Relaxed structures from a DFT study of these cases:
- the reaction HfCl* + F* + HCl(g) → HfCl2* + HF(g) at a top Hf atom (originally bonded to already come out onto the surface, 6.3 Å from its site, and has 6 F) on fluorinated monoclinic HfO2(-111), with 18.3 F per nm²
- the reaction HfCl2* + 2 F* → Hf vacancy + HfF2Cl2(g) at a top Hf atom (originally bonded to already come out onto the surface, 6.3 Å from its site, and has 6 F) on fluorinated monoclinic HfO2(-111), with 18.3 F per nm²
- the reaction Hf* + 4 F* → Hf vacancy + HfF4(g) at a top Hf atom (originally bonded to already come out onto the surface, 6.3 Å from its site, and has 6 F) on fluorinated monoclinic HfO2(-111), with 18.3 F per nm²
- the reaction Hf* + 4 F* + 2 HCl(g) → Hf vacancy + HfF2Cl2(g) + 2 HF(g) at a top Hf atom (originally bonded to already come out onto the surface, 6.3 Å from its site, and has 6 F) on fluorinated monoclinic HfO2(-111), with 18.3 F per nm²
- the reaction HfCl* + F* + SiCl4(g) → HfCl2* + SiFCl3(g) at a top Hf atom (originally bonded to already come out onto the surface, 6.3 Å from its site, and has 6 F) on fluorinated monoclinic HfO2(-111), with 18.3 F per nm²
- the reaction Hf* + 4 F* + 2 SiCl4(g) → Hf vacancy + HfF2Cl2(g) + 2 SiFCl3(g) at a top Hf atom (originally bonded to already come out onto the surface, 6.3 Å from its site, and has 6 F) on fluorinated monoclinic HfO2(-111), with 18.3 F per nm²
- a top Hf atom (originally bonded to already come out onto the surface, 6.3 Å from its site, and has 6 F) carrying 1 Cl (the surface has 1 F fewer) on fluorinated monoclinic HfO2(-111), with 18.3 F per nm²
- a top Hf atom (originally bonded to already come out onto the surface, 6.3 Å from its site, and has 6 F) carrying 2 Cl (the surface has 2 F fewer) on fluorinated monoclinic HfO2(-111), with 18.3 F per nm²

They can include metastable forms and reference structures, such as a clean host or a free molecule. Learned potentials proposed many of the starting structures, and made any amorphous part.

A slab (Cl2F46Hf36O48), relaxed in r2SCAN+rVV10 with the first 48 atoms held:
132
Lattice="11.8704 0 0 -4.9449 11.0328 0 0 0 30" pbc="T T F"
F 9.338 1.95 6.002
F 3.736 5.632 6
F -1.868 9.308 6
F 6.496 1.331 6.55
F 0.893 5.012 6.549
F 7.156 8.689 6.55
F 2.478 2.904 6.79
F 8.741 6.584 6.793
F 3.136 10.257 6.793
F -0.059 2.375 6.91
F 6.208 6.051 6.912
F 0.603 9.726 6.913
F 7.902 3.656 7.112
F 2.297 7.333 7.113
F -3.308 11.009 7.113
F 10.588 0.273 7.436
F 4.982 3.952 7.436
F -0.624 7.63 7.437
O 4.238 0.622 7.831
Hf 9.644 2.478 7.787
O -1.368 4.301 7.831
Hf 4.039 6.155 7.787
O 4.898 7.978 7.832
Hf -1.566 9.832 7.787
Hf 6.326 0.195 8.047
Hf 0.721 3.875 8.045
Hf 6.986 7.552 8.046
Hf 3.796 2.488 8.232
Hf -1.809 6.166 8.234
Hf 4.457 9.844 8.233
F 8.348 0.873 8.5
F 2.743 4.551 8.499
F -2.862 8.229 8.502
Hf 0.484 0.349 8.714
Hf 6.749 4.027 8.713
Hf 1.143 7.705 8.713
F 1.806 2.053 8.871
O 5.873 2.157 8.941
F 8.072 5.729 8.873
O 0.267 5.835 8.941
F 2.467 9.407 8.875
O 6.533 9.512 8.942
O -0.677 2.062 9.205
O 5.588 5.74 9.205
O -0.017 9.419 9.206
O 8.494 3.226 9.455
O 2.889 6.904 9.455
O -2.716 10.583 9.456
O 3.78 2.902 10.202
O -1.784 6.574 10.167
O 4.481 10.288 10.157
O 6.583 0.225 10.473
O 1.003 3.846 10.528
O 7.278 7.564 10.461
O 0.215 0.263 10.8
O 6.475 3.93 10.824
O 0.868 7.603 10.821
Hf 5.455 1.996 11.12
Hf -0.073 5.649 11.11
Hf 6.166 9.317 11.073
Hf -0.302 2.301 11.245
O 4.879 7.772 11.196
O 4.191 0.425 11.276
O -1.38 4.084 11.336
Hf 5.975 5.993 11.29
Hf 0.367 9.678 11.315
Hf 8.528 3.508 11.517
O 4.037 5.347 11.536
Hf 2.934 7.143 11.517
Hf -2.679 10.826 11.511
O 9.618 1.701 11.558
O -1.576 9.047 11.553
Hf 8.335 0.108 11.678
Hf -2.855 7.474 11.698
Hf 2.763 3.792 11.828
O 2.402 9.23 11.949
O 8.04 5.559 11.968
O 1.714 1.81 12.103
O 7.206 1.892 12.341
O 1.676 5.578 12.334
O -3.979 9.274 12.328
O -1.17 6.537 12.607
O 5.12 10.224 12.6
O 4.446 2.852 12.738
F -0.283 2.422 13.348
O 6.005 6.268 13.336
O 0.444 10.022 13.371
O 3.431 7.565 13.505
O 8.559 3.676 13.594
O -2.304 10.993 13.642
O -3.214 7.301 13.827
O 3.046 10.999 13.82
F 0.836 7.429 13.947
O 2.255 3.554 13.98
Hf 7.714 5.467 14.105
Hf 2.17 9.104 14.084
Hf 1.421 1.582 14.184
F -0.076 4.94 14.256
Hf 7.698 1.998 14.437
F 6.33 3.737 14.454
F 6.161 8.67 14.51
Hf 5.142 10.665 14.532
O -4.756 11.024 14.47
Hf -1.17 6.817 14.573
Hf -3.525 9.28 14.617
F 5.622 1.36 14.692
O 9.659 1.555 14.797
Hf 4.298 3.316 14.781
O 3.916 5.249 14.793
Hf 1.802 5.51 14.866
O -1.457 8.748 14.934
Hf 4.81 7.033 15.019
Hf -0.678 10.621 15.139
F 3.164 1.687 15.383
F 3.907 9.222 15.366
F -2.493 5.565 15.454
F 6.595 5.978 15.703
F 2.609 7.193 15.743
F 1.097 9.552 15.732
F -2.675 10.59 16.011
F 0.174 6.456 16.064
F 8.379 3.271 16.17
F 7.92 8.385 16.24
F 7.791 0.98 16.37
Cl 0.151 2.417 16.466
F 2.005 4.518 16.461
F 4.955 3.238 16.563
F 5.27 10.955 16.705
F 4.623 0.146 16.909
Hf 9.638 1.843 16.893
F 4.938 7.415 16.869
Cl 9.564 2.25 19.169

A slab (Cl2F46Hf36O48), relaxed in r2SCAN+rVV10 with the first 48 atoms held:
132
Lattice="11.8704 0 0 -4.9449 11.0328 0 0 0 30" pbc="T T F"
F 9.338 1.95 6.002
F 3.736 5.632 6
F -1.868 9.308 6
F 6.496 1.331 6.55
F 0.893 5.012 6.549
F 7.156 8.689 6.55
F 2.478 2.904 6.79
F 8.741 6.584 6.793
F 3.136 10.257 6.793
F -0.059 2.375 6.91
F 6.208 6.051 6.912
F 0.603 9.726 6.913
F 7.902 3.656 7.112
F 2.297 7.333 7.113
F -3.308 11.009 7.113
F 10.588 0.273 7.436
F 4.982 3.952 7.436
F -0.624 7.63 7.437
O 4.238 0.622 7.831
Hf 9.644 2.478 7.787
O -1.368 4.301 7.831
Hf 4.039 6.155 7.787
O 4.898 7.978 7.832
Hf -1.566 9.832 7.787
Hf 6.326 0.195 8.047
Hf 0.721 3.875 8.045
Hf 6.986 7.552 8.046
Hf 3.796 2.488 8.232
Hf -1.809 6.166 8.234
Hf 4.457 9.844 8.233
F 8.348 0.873 8.5
F 2.743 4.551 8.499
F -2.862 8.229 8.502
Hf 0.484 0.349 8.714
Hf 6.749 4.027 8.713
Hf 1.143 7.705 8.713
F 1.806 2.053 8.871
O 5.873 2.157 8.941
F 8.072 5.729 8.873
O 0.267 5.835 8.941
F 2.467 9.407 8.875
O 6.533 9.512 8.942
O -0.677 2.062 9.205
O 5.588 5.74 9.205
O -0.017 9.419 9.206
O 8.494 3.226 9.455
O 2.889 6.904 9.455
O -2.716 10.583 9.456
O 3.786 2.901 10.198
O -1.78 6.592 10.162
O 4.482 10.292 10.16
O 6.58 0.215 10.478
O 0.998 3.843 10.504
O 7.275 7.56 10.46
O 0.216 0.267 10.794
O 6.481 3.933 10.826
O 0.866 7.613 10.814
Hf 5.464 1.998 11.122
Hf -0.07 5.646 11.106
Hf 6.141 9.324 11.084
Hf -0.285 2.302 11.243
O 4.88 7.764 11.192
O 4.196 0.424 11.324
O -1.381 4.09 11.316
Hf 5.977 5.992 11.294
Hf 0.388 9.667 11.3
Hf 8.537 3.503 11.521
O 4.047 5.342 11.548
Hf 2.933 7.133 11.518
Hf -2.679 10.847 11.49
O 9.633 1.699 11.575
O -1.572 9.06 11.576
Hf 8.354 0.106 11.698
Hf -2.85 7.469 11.676
Hf 2.755 3.794 11.819
O 8.046 5.565 11.976
O 2.43 9.215 11.954
O 1.74 1.818 12.073
O 7.21 1.891 12.33
O 1.669 5.581 12.274
O -3.971 9.278 12.277
O -1.177 6.538 12.617
O 5.125 10.204 12.64
O 4.441 2.851 12.734
F -0.284 2.518 13.324
O 6.003 6.262 13.35
O 0.498 9.981 13.347
O 3.465 7.546 13.513
O 8.573 3.677 13.596
O -3.232 7.318 13.848
O -2.331 10.926 13.776
O 3.081 11.008 13.816
O 2.287 3.612 13.993
F 0.848 7.448 13.964
Hf 7.725 5.449 14.103
Hf 2.239 9.089 14.092
Hf 1.378 1.667 14.234
O 0.19 0.015 14.297
F -0.044 4.987 14.291
F 6.303 3.771 14.398
Hf 7.701 1.999 14.455
Hf -3.534 9.309 14.453
Hf -1.158 6.851 14.577
F 6.26 8.658 14.628
Hf 5.174 10.768 14.609
F 5.61 1.346 14.65
Hf 4.3 3.32 14.769
O 9.635 1.618 14.94
O -1.503 8.798 14.942
O 3.913 5.255 14.957
Hf 1.793 5.495 15.029
Hf 4.836 7.039 15.027
Hf -0.598 10.627 15.008
F 3.221 1.615 15.334
F -2.477 5.572 15.43
F 3.981 9.238 15.365
F 6.67 6.057 15.717
F 2.584 7.263 15.748
F 1.15 9.661 15.724
F 0.637 2.148 15.91
F 0.156 6.52 16.103
F 7.616 0.876 16.242
F 8.071 3.208 16.196
F -3.76 9.472 16.327
F 4.974 3.124 16.538
F 1.881 4.479 16.59
F 10.342 0.064 16.73
F 4.933 7.4 16.883
F -0.904 10.758 16.864
Hf 9.356 1.835 17.125
Cl -1.149 3.573 17.801
Cl 8.465 1.192 19.152

A slab (Cl2F46Hf36O48), relaxed in r2SCAN+rVV10 with the first 48 atoms held:
132
Lattice="11.8704 0 0 -4.9449 11.0328 0 0 0 30" pbc="T T F"
F 9.338 1.95 6.002
F 3.736 5.632 6
F -1.868 9.308 6
F 6.496 1.331 6.55
F 0.893 5.012 6.549
F 7.156 8.689 6.55
F 2.478 2.904 6.79
F 8.741 6.584 6.793
F 3.136 10.257 6.793
F -0.059 2.375 6.91
F 6.208 6.051 6.912
F 0.603 9.726 6.913
F 7.902 3.656 7.112
F 2.297 7.333 7.113
F -3.308 11.009 7.113
F 10.588 0.273 7.436
F 4.982 3.952 7.436
F -0.624 7.63 7.437
O 4.238 0.622 7.831
Hf 9.644 2.478 7.787
O -1.368 4.301 7.831
Hf 4.039 6.155 7.787
O 4.898 7.978 7.832
Hf -1.566 9.832 7.787
Hf 6.326 0.195 8.047
Hf 0.721 3.875 8.045
Hf 6.986 7.552 8.046
Hf 3.796 2.488 8.232
Hf -1.809 6.166 8.234
Hf 4.457 9.844 8.233
F 8.348 0.873 8.5
F 2.743 4.551 8.499
F -2.862 8.229 8.502
Hf 0.484 0.349 8.714
Hf 6.749 4.027 8.713
Hf 1.143 7.705 8.713
F 1.806 2.053 8.871
O 5.873 2.157 8.941
F 8.072 5.729 8.873
O 0.267 5.835 8.941
F 2.467 9.407 8.875
O 6.533 9.512 8.942
O -0.677 2.062 9.205
O 5.588 5.74 9.205
O -0.017 9.419 9.206
O 8.494 3.226 9.455
O 2.889 6.904 9.455
O -2.716 10.583 9.456
O 3.788 2.894 10.187
O -1.793 6.585 10.165
O 4.478 10.279 10.162
O 6.595 0.205 10.459
O 0.975 3.839 10.477
O 7.267 7.563 10.475
O 0.214 0.263 10.804
O 6.477 3.926 10.818
O 0.863 7.615 10.815
Hf 5.5 1.967 11.066
Hf -0.097 5.652 11.098
Hf 6.159 9.325 11.094
O 4.879 7.764 11.246
O 4.208 0.436 11.281
Hf -0.304 2.29 11.254
Hf 5.968 5.989 11.296
Hf 0.372 9.671 11.32
O -1.387 4.079 11.357
Hf 8.519 3.504 11.529
O 4.023 5.336 11.52
Hf 2.923 7.132 11.518
Hf -2.675 10.848 11.518
O 9.619 1.702 11.578
O -1.566 9.057 11.566
Hf 8.353 0.098 11.705
Hf 2.704 3.802 11.746
Hf -2.858 7.482 11.704
O 8.034 5.568 11.975
O 2.416 9.208 11.978
O 1.724 1.835 12.078
O 7.19 1.872 12.336
O 1.648 5.571 12.253
O -3.956 9.28 12.32
O -1.175 6.535 12.615
O 5.115 10.219 12.616
O 4.479 2.914 12.673
F -0.249 2.447 13.359
O 5.955 6.163 13.362
O 0.468 10.033 13.381
O 2.703 0.015 13.646
O 8.475 3.676 13.6
O 3.373 7.442 13.554
O -3.227 7.3 13.836
O 3.062 10.988 13.833
O 2.312 3.602 13.916
F 0.839 7.427 13.954
Hf 7.703 5.469 14.12
Hf 2.192 9.085 14.098
Hf 1.412 1.576 14.251
F -0.018 4.956 14.272
O -4.739 10.999 14.339
Hf 7.72 1.973 14.503
F 6.17 8.634 14.49
Hf 4.29 3.285 14.554
Hf -1.163 6.799 14.584
Hf -3.532 9.28 14.611
Hf 5.151 10.723 14.593
F 5.55 1.428 14.683
F 6.293 3.737 14.737
O 9.669 1.599 14.857
Hf 1.836 5.528 14.941
O -1.471 8.738 14.943
O 3.978 5.173 15.015
Hf 4.822 7.028 15.066
Hf -0.666 10.59 15.119
F 3.938 9.188 15.338
F 9.392 5.526 15.428
F 3.214 1.827 15.451
F 6.648 6.071 15.732
F 1.087 9.515 15.733
F 2.626 7.194 15.82
F -2.672 10.657 15.963
F 0.186 6.49 16.074
F 8.219 3.203 16.189
F 7.723 0.913 16.284
F 7.904 8.464 16.262
Cl 0.387 2.172 16.425
F 1.926 4.533 16.522
F 5.414 10.955 16.63
F 4.655 0.223 16.856
F 4.943 7.411 16.91
Hf 9.626 1.912 17.057
Cl -1.613 3.848 18.224
F 9.015 1.072 18.609

A slab (Cl2F46Hf36O48), relaxed in r2SCAN+rVV10 with the first 48 atoms held:
132
Lattice="11.8704 0 0 -4.9449 11.0328 0 0 0 30" pbc="T T F"
F 9.338 1.95 6.002
F 3.736 5.632 6
F -1.868 9.308 6
F 6.496 1.331 6.55
F 0.893 5.012 6.549
F 7.156 8.689 6.55
F 2.478 2.904 6.79
F 8.741 6.584 6.793
F 3.136 10.257 6.793
F -0.059 2.375 6.91
F 6.208 6.051 6.912
F 0.603 9.726 6.913
F 7.902 3.656 7.112
F 2.297 7.333 7.113
F -3.308 11.009 7.113
F 10.588 0.273 7.436
F 4.982 3.952 7.436
F -0.624 7.63 7.437
O 4.238 0.622 7.831
Hf 9.644 2.478 7.787
O -1.368 4.301 7.831
Hf 4.039 6.155 7.787
O 4.898 7.978 7.832
Hf -1.566 9.832 7.787
Hf 6.326 0.195 8.047
Hf 0.721 3.875 8.045
Hf 6.986 7.552 8.046
Hf 3.796 2.488 8.232
Hf -1.809 6.166 8.234
Hf 4.457 9.844 8.233
F 8.348 0.873 8.5
F 2.743 4.551 8.499
F -2.862 8.229 8.502
Hf 0.484 0.349 8.714
Hf 6.749 4.027 8.713
Hf 1.143 7.705 8.713
F 1.806 2.053 8.871
O 5.873 2.157 8.941
F 8.072 5.729 8.873
O 0.267 5.835 8.941
F 2.467 9.407 8.875
O 6.533 9.512 8.942
O -0.677 2.062 9.205
O 5.588 5.74 9.205
O -0.017 9.419 9.206
O 8.494 3.226 9.455
O 2.889 6.904 9.455
O -2.716 10.583 9.456
O 3.794 2.9 10.183
O -1.786 6.575 10.184
O 4.482 10.308 10.161
O 6.604 0.191 10.485
O 1.016 3.876 10.529
O 7.262 7.561 10.489
O 0.216 0.27 10.804
O 6.474 3.944 10.819
O 0.881 7.611 10.825
Hf 5.485 1.982 11.108
Hf -0.106 5.652 11.113
Hf 6.152 9.34 11.106
O 4.849 7.785 11.207
O 4.206 0.411 11.252
Hf -0.278 2.307 11.255
O -1.38 4.088 11.286
Hf 5.969 6.002 11.301
Hf 0.374 9.68 11.309
Hf 8.535 3.507 11.523
Hf 2.935 7.169 11.481
O -1.567 9.027 11.548
Hf -2.671 10.823 11.504
O 9.671 1.7 11.616
O 4.004 5.368 11.555
Hf 8.379 0.114 11.721
Hf -2.865 7.474 11.725
Hf 2.799 3.756 11.793
O 8.022 5.553 11.982
O 2.436 9.225 12.006
O 1.75 1.82 12.07
O 7.241 1.899 12.281
O -3.97 9.278 12.307
O 1.62 5.599 12.381
O 5.082 10.165 12.634
O 4.474 2.831 12.681
O -1.144 6.496 12.698
F -0.15 2.664 13.338
O 5.974 6.35 13.323
O 0.441 9.98 13.371
O 8.695 3.693 13.591
O 3.208 7.361 13.584
O -2.264 10.978 13.589
O -3.217 7.357 13.833
O 8.028 0.017 13.92
O 2.389 3.655 13.924
Hf 7.624 5.401 14.087
Hf 2.153 9.156 14.099
O 0.182 0.118 14.217
Hf 1.503 1.626 14.164
F 0.733 7.439 14.278
Hf 7.687 2.114 14.443
O 6.442 3.77 14.53
Hf 2.097 5.686 14.474
F 6.196 8.737 14.509
F 5.632 1.316 14.628
Hf -3.564 9.37 14.58
Hf 5.181 10.759 14.641
F 9.761 1.683 14.704
Hf -1.319 6.9 14.65
Hf 4.507 3.366 14.775
F 0.001 5.097 14.782
O 4.051 5.301 14.91
O -1.501 8.834 14.988
Hf 4.872 7.124 15.138
Hf -0.693 10.698 15.122
F 3.303 1.703 15.234
F 3.942 9.139 15.271
F 9.238 5.551 15.421
F 6.647 6.183 15.715
F 1.142 9.711 15.742
F 0.687 2.483 15.9
F 2.597 7.158 15.858
F -2.838 10.824 15.893
F 7.983 8.488 16.235
F 7.685 1.811 16.31
F 1.865 4.744 16.35
F 5.653 10.65 16.48
F 4.724 3.205 16.653
F 10.127 3.497 16.68
F 4.451 0.062 16.952
Hf 0.003 4.117 16.971
F 4.939 7.431 16.988
Cl -0.518 6.558 17.173
Cl 0.462 3.58 19.139

A slab (Cl2F46Hf36O48), relaxed in r2SCAN+rVV10 with the first 48 atoms held:
132
Lattice="11.8704 0 0 -4.9449 11.0328 0 0 0 30" pbc="T T F"
F 9.338 1.95 6.002
F 3.736 5.632 6
F -1.868 9.308 6
F 6.496 1.331 6.55
F 0.893 5.012 6.549
F 7.156 8.689 6.55
F 2.478 2.904 6.79
F 8.741 6.584 6.793
F 3.136 10.257 6.793
F -0.059 2.375 6.91
F 6.208 6.051 6.912
F 0.603 9.726 6.913
F 7.902 3.656 7.112
F 2.297 7.333 7.113
F -3.308 11.009 7.113
F 10.588 0.273 7.436
F 4.982 3.952 7.436
F -0.624 7.63 7.437
O 4.238 0.622 7.831
Hf 9.644 2.478 7.787
O -1.368 4.301 7.831
Hf 4.039 6.155 7.787
O 4.898 7.978 7.832
Hf -1.566 9.832 7.787
Hf 6.326 0.195 8.047
Hf 0.721 3.875 8.045
Hf 6.986 7.552 8.046
Hf 3.796 2.488 8.232
Hf -1.809 6.166 8.234
Hf 4.457 9.844 8.233
F 8.348 0.873 8.5
F 2.743 4.551 8.499
F -2.862 8.229 8.502
Hf 0.484 0.349 8.714
Hf 6.749 4.027 8.713
Hf 1.143 7.705 8.713
F 1.806 2.053 8.871
O 5.873 2.157 8.941
F 8.072 5.729 8.873
O 0.267 5.835 8.941
F 2.467 9.407 8.875
O 6.533 9.512 8.942
O -0.677 2.062 9.205
O 5.588 5.74 9.205
O -0.017 9.419 9.206
O 8.494 3.226 9.455
O 2.889 6.904 9.455
O -2.716 10.583 9.456
O 3.802 2.9 10.185
O -1.784 6.601 10.165
O 4.474 10.296 10.167
O 6.604 0.184 10.504
O 1.015 3.873 10.508
O 7.254 7.554 10.48
O 0.216 0.274 10.796
O 6.48 3.939 10.819
O 0.886 7.62 10.821
Hf 5.491 1.985 11.125
Hf -0.106 5.653 11.106
Hf 6.136 9.337 11.101
Hf -0.266 2.312 11.242
O 4.856 7.77 11.242
O 4.2 0.419 11.281
O -1.384 4.091 11.255
Hf 5.981 5.99 11.296
Hf 0.388 9.675 11.304
Hf 8.544 3.499 11.518
Hf 2.937 7.148 11.49
Hf -2.675 10.858 11.493
O 9.675 1.695 11.611
O 4.024 5.358 11.557
O -1.567 9.06 11.58
Hf -2.852 7.473 11.705
Hf 8.393 0.109 11.752
Hf 2.8 3.751 11.789
O 8.032 5.55 11.984
O 2.467 9.197 12.033
O 1.752 1.836 12.052
O 7.246 1.898 12.29
O 1.638 5.59 12.333
O -3.966 9.293 12.261
O -1.188 6.521 12.631
O 4.478 2.829 12.703
O 5.101 10.157 12.652
F -0.186 2.717 13.302
O 5.99 6.307 13.334
O 0.501 10.037 13.336
O 8.712 3.682 13.592
O 3.22 7.308 13.644
O -2.332 10.977 13.735
O 8.055 0.027 13.945
O 2.406 3.69 13.933
O -3.244 7.35 13.852
F 0.745 7.528 14.033
Hf 7.678 5.387 14.096
Hf 2.181 9.141 14.117
Hf 1.411 1.756 14.239
O 0.202 0.124 14.252
Hf -3.522 9.366 14.431
Hf 7.704 2.123 14.46
O 6.439 3.797 14.534
F 0.007 5.197 14.485
Hf 2.021 5.676 14.488
Hf -1.259 6.891 14.624
F 6.283 8.729 14.575
F 5.662 1.342 14.667
F 9.774 1.697 14.741
Hf 5.218 10.773 14.694
Hf 4.496 3.387 14.81
O -1.515 8.873 14.871
Hf 4.936 7.086 15.048
Hf -0.626 10.712 15.001
O 3.997 5.312 15.061
F 3.289 1.659 15.237
F 3.985 9.083 15.208
F 9.322 5.536 15.431
F 6.753 6.269 15.714
F 1.169 9.83 15.733
F 0.74 2.356 15.893
F 2.281 7.289 15.919
F 7.711 1.947 16.338
F -3.752 9.506 16.297
F 1.612 5.005 16.381
F -0.282 6.908 16.4
F 5.452 10.665 16.557
F 4.776 3.096 16.654
F -1.033 10.756 16.834
F 4.873 7.404 16.897
Hf 1.288 6.48 17.896
F 1.228 8.311 18.293
Cl 3.213 5.791 18.966
Cl -0.369 5.477 19.153

A slab (Cl2F46Hf36O48), relaxed in r2SCAN+rVV10 with the first 48 atoms held:
132
Lattice="11.8704 0 0 -4.9449 11.0328 0 0 0 30" pbc="T T F"
F 9.338 1.95 6.002
F 3.736 5.632 6
F -1.868 9.308 6
F 6.496 1.331 6.55
F 0.893 5.012 6.549
F 7.156 8.689 6.55
F 2.478 2.904 6.79
F 8.741 6.584 6.793
F 3.136 10.257 6.793
F -0.059 2.375 6.91
F 6.208 6.051 6.912
F 0.603 9.726 6.913
F 7.902 3.656 7.112
F 2.297 7.333 7.113
F -3.308 11.009 7.113
F 10.588 0.273 7.436
F 4.982 3.952 7.436
F -0.624 7.63 7.437
O 4.238 0.622 7.831
Hf 9.644 2.478 7.787
O -1.368 4.301 7.831
Hf 4.039 6.155 7.787
O 4.898 7.978 7.832
Hf -1.566 9.832 7.787
Hf 6.326 0.195 8.047
Hf 0.721 3.875 8.045
Hf 6.986 7.552 8.046
Hf 3.796 2.488 8.232
Hf -1.809 6.166 8.234
Hf 4.457 9.844 8.233
F 8.348 0.873 8.5
F 2.743 4.551 8.499
F -2.862 8.229 8.502
Hf 0.484 0.349 8.714
Hf 6.749 4.027 8.713
Hf 1.143 7.705 8.713
F 1.806 2.053 8.871
O 5.873 2.157 8.941
F 8.072 5.729 8.873
O 0.267 5.835 8.941
F 2.467 9.407 8.875
O 6.533 9.512 8.942
O -0.677 2.062 9.205
O 5.588 5.74 9.205
O -0.017 9.419 9.206
O 8.494 3.226 9.455
O 2.889 6.904 9.455
O -2.716 10.583 9.456
O 3.79 2.895 10.182
O -1.789 6.572 10.188
O 4.485 10.303 10.161
O 6.599 0.192 10.483
O 1.012 3.872 10.526
O 7.267 7.564 10.497
O 0.219 0.268 10.807
O 6.475 3.943 10.819
O 0.878 7.611 10.822
Hf 5.482 1.981 11.105
Hf -0.106 5.653 11.111
Hf 6.156 9.34 11.112
O 4.852 7.787 11.21
O 4.203 0.411 11.266
Hf -0.281 2.307 11.251
O -1.38 4.089 11.296
Hf 5.971 6.003 11.304
Hf 0.371 9.678 11.308
Hf 8.534 3.508 11.523
Hf 2.936 7.171 11.476
O -1.573 9.028 11.543
Hf -2.673 10.82 11.515
O 9.665 1.701 11.604
O 4.006 5.369 11.55
Hf 8.382 0.111 11.715
Hf -2.864 7.472 11.738
Hf 2.801 3.757 11.787
O 8.024 5.549 11.986
O 2.435 9.226 11.994
O 1.74 1.821 12.084
O 7.234 1.893 12.281
O -3.969 9.278 12.327
O 1.625 5.601 12.365
O 5.097 10.18 12.639
O 4.473 2.841 12.672
O -1.13 6.51 12.702
F -0.185 2.63 13.338
O 5.976 6.351 13.323
O 0.424 9.942 13.372
O 8.681 3.68 13.591
O 3.2 7.368 13.575
O -2.278 10.981 13.614
O -3.213 7.337 13.848
O 8.02 0.005 13.895
O 2.387 3.651 13.915
Hf 7.612 5.389 14.091
Hf 2.151 9.159 14.088
Hf 1.48 1.644 14.173
O 0.19 0.112 14.292
Hf 7.654 2.091 14.422
F 0.747 7.41 14.362
O 6.433 3.749 14.545
Hf 2.116 5.684 14.454
F 6.191 8.735 14.522
F 5.571 1.3 14.57
Hf -3.558 9.349 14.606
F 9.728 1.681 14.722
F 0.013 5.027 14.676
Hf -1.304 6.862 14.663
Hf 5.175 10.758 14.66
Hf 4.49 3.345 14.778
O 4.068 5.288 14.88
O -1.487 8.793 15.015
Hf -0.703 10.677 15.144
Hf 4.867 7.122 15.159
F 3.251 1.708 15.275
F 3.936 9.143 15.266
F 9.24 5.512 15.419
F 6.636 6.154 15.723
F 1.145 9.703 15.74
F 0.62 2.579 15.891
F 2.683 7.141 15.864
F -2.783 10.744 15.948
F 7.967 8.452 16.247
F 7.569 1.604 16.254
F 1.849 4.82 16.316
F 5.603 10.657 16.507
F -0.561 6.232 16.649
F 4.717 3.211 16.655
F 4.502 0.113 16.948
Hf -0.056 4.254 16.918
F 4.991 7.475 16.996
Cl 9.74 3.326 17.331
Cl 0.757 4.182 19.048
